Relaxed structures: amorphous In82Zn12Ga6 oxide

A learned potential made each cell by melting and quenching, and DFT then relaxed it at 0 K.

A cell of the glass, with its volume free (Ga2In34O59Zn5), relaxed in r2SCAN+rVV10:
100
Lattice="10.896 0 0 0 10.896 0 0 0 10.896" pbc="T T T"
In 9.541 6.146 0.048
In 4.512 5.123 0.11
In 1.746 3.006 0.166
In 7.266 3.422 0.233
In 9.477 1.045 0.393
In 1.017 9.183 0.492
O 0.227 4.636 0.585
O 2.898 10.008 0.675
O 5.844 6.807 0.921
O 4.989 0.972 1.094
In 4.165 8.176 1.171
In 6.728 10.602 1.217
O 7.612 1.676 1.444
O 2.867 4.633 1.469
O 10.68 10.499 1.492
O 5.683 4.038 1.592
O 8.247 4.867 1.583
In 1.351 6.179 1.701
O 2.072 1.918 1.915
O 10.08 2.27 2.093
O 10.018 6.873 2.067
O 2.188 7.988 2.175
In 3.514 0.35 2.449
Zn 5.616 2.334 2.446
In 10.052 4.37 2.493
In 6.517 5.701 2.656
O 4.651 9.446 2.786
O 7.611 9.75 2.885
In 0.433 0.903 3.089
Zn 8.472 1.91 3.317
In 8.984 8.2 3.348
In 2.557 3.554 3.4
O 0.937 5.088 3.466
O 4.681 6.399 3.571
O 4.169 2.202 3.806
Zn 1.473 8.871 3.75
O 6.692 1.311 3.899
O 2.119 10.711 3.895
O 9.166 3.606 4.234
O 7.674 6.735 4.165
O 10.609 8.958 4.325
In 4.278 8.231 4.44
O 1.202 2.34 4.589
O 6.409 4.242 4.58
Ga 7.021 10.515 4.606
O 9.722 0.892 4.674
O 2.886 4.585 5.292
O 2.338 7.974 5.297
In 8.276 5.077 5.379
In 4.783 5.28 5.4
In 1.439 6.033 5.411
O 8.198 9.295 5.412
O 5.517 9.608 5.386
Zn 2.365 1.052 5.517
In 5.672 2.343 5.497
In 10.324 2.689 5.701
O 10.396 5.667 5.938
In 10.036 10.122 5.995
O 5.035 7.129 6.343
O 6.809 0.798 6.483
In 6.94 8.063 6.455
O 3.918 1.45 6.595
O 1.192 10.752 6.659
O 5.271 3.903 7.039
O 8.42 3.684 7.056
O 8.007 6.394 7.108
In 5.032 10.606 7.185
O 10.46 8.301 7.339
O 0.295 2.669 7.518
Ga 9.857 6.567 7.493
In 1.642 8.855 7.455
O 2.229 6.793 7.664
O 9.54 0.03 7.929
O 6.624 9.273 8.145
O 3.602 9.403 8.23
In 6.862 4.754 8.25
In 4.18 7.367 8.324
In 7.57 0.511 8.547
In 0.798 0.884 8.54
In 4.14 2.75 8.482
In 9.73 3.473 8.817
O 10.587 5.481 8.801
O 5.446 0.954 8.909
O 5.869 6.468 8.998
Zn 9.725 9.292 9.105
O 0.772 9.79 9.366
O 2.702 1.495 9.486
In 1.626 5.906 9.459
O 2.834 4.204 9.602
O 8.296 2.136 9.689
O 8.832 7.699 9.746
O 5.605 3.755 9.761
O 8.284 4.792 9.821
In 6.842 8.048 9.984
In 4.081 0.014 10.168
O 0.056 2.081 10.152
O 3.427 6.916 10.368
O 8.192 10.373 10.479
O 0.652 7.224 10.774
O 5.5 9.372 10.838

A cell of the glass, with its volume free (Ga3In33O59Zn5), relaxed in r2SCAN+rVV10:
100
Lattice="10.8963 0 0 0 10.8963 0 0 0 10.8963" pbc="T T T"
O 8.686 4.414 0.001
In 8.344 9.155 0.001
O 6.253 6.831 0.142
In 8.956 2.182 0.164
In 5.598 2.235 0.338
In 0.546 10.196 0.352
O 9.198 7.334 0.554
In 1.959 7.113 0.724
O 0.814 5.297 0.825
O 6.547 9.671 0.891
O 4.274 0.778 0.979
O 1.754 2.658 1.059
O 4.55 3.764 1.131
In 7.761 5.778 1.238
O 3.551 8.601 1.191
O 7.337 1.751 1.354
In 4.8 6.888 1.65
O 9.865 9.732 1.862
Zn 0.371 3.625 2.021
O 1.648 10.644 2.031
O 9.963 2.066 2.1
In 2.828 1.489 2.4
O 1.208 7.786 2.503
O 6.282 5.722 2.717
O 3.353 5.781 2.68
In 9.901 7.786 2.688
Ga 6.443 9.569 2.723
O 9.132 5.824 2.789
In 10.793 0.25 3.25
In 4.76 4.266 3.241
In 8.027 1.927 3.263
O 5.19 8.309 3.292
In 2.861 9.062 3.262
O 7.847 8.561 3.615
O 6.563 0.19 3.74
O 0.755 4.382 3.776
O 3.593 2.716 3.926
In 1.756 6.21 3.946
O 6.301 2.915 4.034
O 1.289 1.46 4.207
O 3.622 10.823 4.151
In 6.569 6.977 4.433
O 9.155 0.516 4.542
O 10.696 7.09 4.564
In 9.783 5.167 4.672
O 8.869 3.258 4.751
O 0.977 9.85 4.757
In 5.014 1.401 4.941
O 2.846 7.684 4.906
O 5.271 5.336 5.273
In 7.758 10.048 5.287
In 1.584 3.13 5.372
Ga 2.256 0.155 5.465
In 7.046 4.017 5.731
O 7.974 5.933 5.656
Zn 9.449 1.831 5.999
Zn 4.146 6.888 6.013
In 0.051 8.497 6.03
O 2.689 4.683 6.141
O 6.16 0.078 6.378
O 2.992 1.667 6.388
O 0.144 4.924 6.367
O 5.907 7.938 6.444
O 8.808 8.596 6.381
O 5.583 2.718 6.71
O 0.238 2.192 6.899
O 3.034 10.077 7.065
O 8.194 3.33 7.42
In 4.385 4.286 7.361
Ga 1.659 5.692 7.418
O 1.176 7.447 7.398
O 8.693 0.6 7.45
In 7.712 7.019 7.512
In 5.068 9.577 7.492
O 0.052 9.839 7.73
O 3.608 6.238 7.829
In 6.859 1.507 7.941
In 10.211 3.929 7.956
Zn 8.996 9.666 8.072
O 6.229 5.452 8.264
In 3.255 1.233 8.421
In 10.771 0.863 8.531
In 1.925 9.002 8.544
O 9.108 5.805 8.576
O 7.584 8.697 8.948
O 5.13 0.342 9.002
O 1.035 4.93 9.025
O 3.658 3.18 9.094
Zn 7.591 4.354 9.149
O 4.161 8.664 9.221
In 4.939 6.679 9.407
O 1.758 0.177 9.53
O 10.303 2.575 9.577
O 7 2.513 9.737
In 10.315 5.864 10.283
O 0.932 8.35 10.304
O 9.618 10.8 10.253
In 2.645 4.093 10.779
O 3.493 6.037 10.759
In 4.652 9.953 10.837

A cell of the glass, with its volume free (Ga2In34O59Zn5), relaxed in r2SCAN+rVV10:
100
Lattice="10.9127 0 0 0 10.9127 0 0 0 10.9127" pbc="T T T"
O 6.074 0.942 0.263
In 6.708 5.517 0.47
O 8.297 7.157 0.51
O 2.368 7.267 0.589
In 9.292 3.398 0.676
O 0.422 2.667 0.78
O 0.683 10.048 0.811
O 3.408 1.315 1.048
O 10.444 5.419 1.002
O 8.642 10.318 1.011
O 5.75 3.745 1.212
O 4.955 6.539 1.178
O 3.506 9.502 1.479
O 3.078 3.868 1.634
In 7.116 0.681 2.028
In 1.088 4.396 1.984
O 8.08 4.896 2.028
In 5.552 8.403 2.041
In 2.063 0.021 2.228
O 8.481 2.222 2.241
Zn 3.976 5.386 2.413
Ga 2.551 7.904 2.388
In 9.047 6.642 2.512
In 10.262 9.921 2.456
In 3.898 2.34 3.009
In 6.795 3.752 3.078
O 2.053 6.11 3.06
O 6.189 10.105 3.137
O 0.19 0.688 3.255
O 1.323 9.033 3.287
O 6.97 7.374 3.358
O 9.379 8.485 3.455
O 5.893 1.917 3.569
O 4.076 8.134 3.581
O 0.35 3.593 3.786
O 5.253 4.981 3.847
O 3.174 0.582 3.879
In 9.716 2.151 3.963
O 9.942 6.027 4.394
In 7.689 9.181 4.446
O 3.069 3.397 4.555
O 8.292 0.44 4.698
O 8.036 3.409 4.8
In 5.396 6.895 4.777
In 4.464 10.16 4.781
In 1.129 5.923 4.936
Zn 1.239 9.236 5.213
In 1.395 2.695 5.503
In 6.776 1.868 5.642
Zn 4.237 4.487 5.556
O 5.939 8.828 5.646
In 8.584 5.252 5.657
O 3.588 6.296 5.771
O 10.385 2.015 6.082
O 2.958 9.596 6.18
O 6.776 6.151 6.319
O 0.957 7.533 6.295
O 5.281 0.602 6.393
O 8.626 8.989 6.412
O 1.135 4.561 6.485
In 9.329 0.165 6.555
O 5.523 3.483 6.612
O 0.228 10.09 6.783
O 2.416 1.685 6.969
In 3.068 7.732 7.232
O 8.061 1.647 7.436
In 6.91 7.978 7.426
O 8.683 4.612 7.585
In 10.282 8.22 7.623
In 4.229 2.169 7.733
Zn 9.705 2.97 7.764
Zn 5.309 10.201 7.876
In 2.009 10.777 7.88
In 6.644 4.575 8.171
O 4.961 8.31 8.193
In 1.538 5.063 8.442
O 3.14 6.229 8.708
O 8.463 7.397 8.653
O 7.165 10.166 8.763
O 4.023 0.361 8.943
O 2.278 8.973 8.892
O 0.25 6.746 9.048
O 0.013 3.796 9.111
O 5.684 2.834 9.172
O 0.87 0.909 9.327
In 7.169 1.302 9.386
O 2.807 3.305 9.444
O 5.902 5.958 9.492
O 10.082 9.256 9.58
In 9.461 5.918 9.877
Ga 1.162 2.58 9.985
O 9.019 1.809 10.133
In 4.306 7.242 10.109
O 8.09 4.404 10.169
In 7.921 8.898 10.316
In 1.022 8.328 10.376
In 10.232 0.217 10.514
In 4.314 2.977 10.901
O 5.757 8.867 10.898
In 4.404 10.602 10.883

A cell of the glass, with its volume free (Ga2In34O59Zn5), relaxed in r2SCAN+rVV10:
100
Lattice="11.0045 0 0 0 11.0045 0 0 0 11.0045" pbc="T T T"
O 0.117 10.104 0.01
O 5.773 7.469 0.305
Zn 3.344 3.564 0.392
O 10.668 4.825 0.436
O 2.646 0.701 0.544
O 8.195 10.403 0.771
O 10.708 1.879 1.007
O 0.825 7.585 1.13
In 6.169 10.306 1.127
O 5.244 3.955 1.363
O 8.171 5.45 1.353
In 9.858 6.653 1.365
O 6.513 1.381 1.507
In 6.175 5.763 1.464
In 8.77 1.304 1.565
O 4.267 9.607 1.58
In 1.981 5.953 2.018
In 0.136 9.515 2.017
O 2.221 3.76 2.059
Zn 3.024 0.039 2.291
In 0.017 3.45 2.321
In 5.689 2.627 2.909
O 0.059 5.525 2.929
O 9.732 8.13 2.885
O 9.066 2.826 2.994
O 9.786 10.933 3.014
O 6.268 7.006 3.142
In 4.663 8.344 3.162
O 3.424 6.687 3.305
O 6.497 9.896 3.304
O 1.601 10.151 3.293
O 4.098 1.21 3.505
In 8.467 9.515 3.904
In 2.785 2.878 3.976
O 0.751 2.322 4.13
O 4.708 3.814 4.357
O 8.39 5.249 4.368
In 10.164 6.596 4.486
O 6.746 1.975 4.694
Ga 7.143 6.522 4.679
In 10.785 0.572 4.791
In 5.56 10.983 4.838
In 8.453 3.245 4.929
O 2.036 4.652 4.923
Zn 1.946 9.047 4.88
O 4.002 9.351 4.95
In 3.873 5.579 5.199
O 8.42 7.79 5.179
O 0.624 7.768 5.392
O 9.243 10.396 5.694
O 5.78 6.439 5.893
Zn 5.449 2.793 6.019
In 0.742 3.496 6.125
O 1.198 10.599 6.068
O 9.949 2.285 6.202
O 10.52 5.333 6.229
O 6.506 9.597 6.347
O 4.909 0.991 6.544
O 2.452 2.252 6.508
O 3.183 7.063 6.526
In 4.842 8.26 6.801
In 2.971 0.263 6.919
O 7.85 4.037 6.944
In 1.256 6.55 6.956
In 8.609 8.84 7.029
O 4.68 4.188 7.093
Ga 9.211 5.287 7.519
O 1.702 4.591 7.752
In 6.26 5.305 7.796
O 8.192 6.787 7.797
Zn 0.254 10.681 7.786
O 4.166 9.867 8.034
In 6.098 10.803 8.114
In 8.891 2.264 8.164
In 3.2 3.204 8.265
O 6.952 1.645 8.373
O 10.317 9.12 8.359
O 5.382 7.123 8.586
O 1.931 0.292 8.797
O 9.84 4.106 8.829
O 0.399 6.61 8.843
O 7.538 9.376 8.876
O 10.131 0.815 9.002
In 0.858 4.795 9.735
O 7.047 5.208 9.772
In 7.357 7.376 9.781
O 4.495 3.067 9.861
O 1.835 3.004 9.978
O 2.634 8.503 9.976
In 9.197 10.065 10.011
In 0.544 8.223 10.057
In 3.414 10.405 10.113
O 5.446 0.04 10.227
In 4.026 7.042 10.176
In 6.182 2.115 10.413
In 0.863 1.193 10.479
O 8.23 2.366 10.668
In 8.733 4.328 10.704
O 9.238 7.813 10.681
O 2.789 5.58 10.981

A cell of the glass, with its volume free (Ga3In33O58Zn4), relaxed in r2SCAN+rVV10:
98
Lattice="10.8779 0 0 0 10.8779 0 0 0 10.8779" pbc="T T T"
O 0.047 3.164 0.021
O 8.324 1.041 0.058
O 10.167 5.753 0.077
O 1.928 6.175 0.058
Ga 2.943 7.696 0.285
In 5.938 7.277 0.387
O 2.076 9.27 0.416
In 0.075 9.707 0.444
O 5.061 5.339 0.477
In 6.412 0.069 0.731
O 7.088 8.946 0.837
O 5.776 2.283 0.962
O 2.933 3.917 1.137
In 3.738 1.892 1.279
In 9.871 1.903 1.317
In 0.896 4.686 1.374
O 4.35 10.635 1.356
In 6.862 4.031 1.558
Zn 9.405 6.727 1.595
O 7.526 6.151 1.797
O 4.119 7.395 1.786
O 0.196 0.336 1.892
O 9.87 8.606 1.861
Ga 4.005 5.343 2.108
O 8.619 3.095 2.512
In 3.601 9.285 2.68
In 8.125 9.393 2.673
O 6.841 0.182 2.819
O 10.706 5.852 2.834
O 0.515 3.131 2.883
O 5.456 4.71 3.126
O 1.805 8.624 3.269
O 3.774 1.839 3.362
O 2.666 5.383 3.427
In 0.338 10.039 3.681
In 6.913 6.2 3.802
Zn 8.295 1.485 3.866
In 9.886 4.2 3.983
In 2.096 2.706 4.096
O 9.255 10.679 4.057
In 1.151 6.901 4.34
O 7.619 8.169 4.257
In 5.435 0.894 4.371
O 6.756 2.392 4.559
O 4.238 9.988 4.569
O 5.222 6.944 4.706
O 1.355 0.735 4.86
O 8.2 5.077 4.957
In 4.054 5.306 5.137
O 10.703 8.452 5.076
O 9.455 2.581 5.347
In 5.832 8.73 5.406
O 0.115 5.348 5.565
O 2.639 3.787 5.795
In 8.924 9.401 5.799
O 6.974 10.452 5.8
O 2.648 6.71 5.987
In 2.861 10.823 6.208
In 7.412 3.224 6.269
In 0 1.575 6.438
O 4.594 1.126 6.503
O 5.406 4.259 6.45
In 9.257 5.978 6.59
O 8.393 7.761 7.031
O 10.103 10.608 7.124
In 1.529 5.37 7.215
O 5.116 8.959 7.3
O 1.905 1.549 7.388
In 3.755 2.884 7.363
O 8 4.636 7.727
In 6.08 10.807 7.732
O 2.384 9.682 7.809
O 7.318 1.777 7.919
In 3.486 7.882 7.957
O 10.177 2.469 8.336
In 6.068 5.274 8.297
O 10.486 5.545 8.316
Zn 0.536 9.552 8.275
O 4.128 5.962 8.408
O 1.562 7.195 8.44
O 2.146 3.906 8.655
O 7.742 10.032 8.781
In 9.064 0.711 8.894
O 4.934 3.488 9.028
In 8.278 8.149 9.089
In 1.192 2.023 9.401
In 9.428 4.171 9.506
O 6.978 6.695 9.558
O 0.096 0.152 9.705
O 5.416 0.402 9.704
Ga 0.339 6.689 9.707
O 10.302 8.374 9.655
In 6.454 2.322 9.794
In 3.48 4.737 10.039
O 4.272 8.335 10.045
Zn 3.599 10.369 10.272
O 2.82 1.315 10.42
O 7.643 3.895 10.467
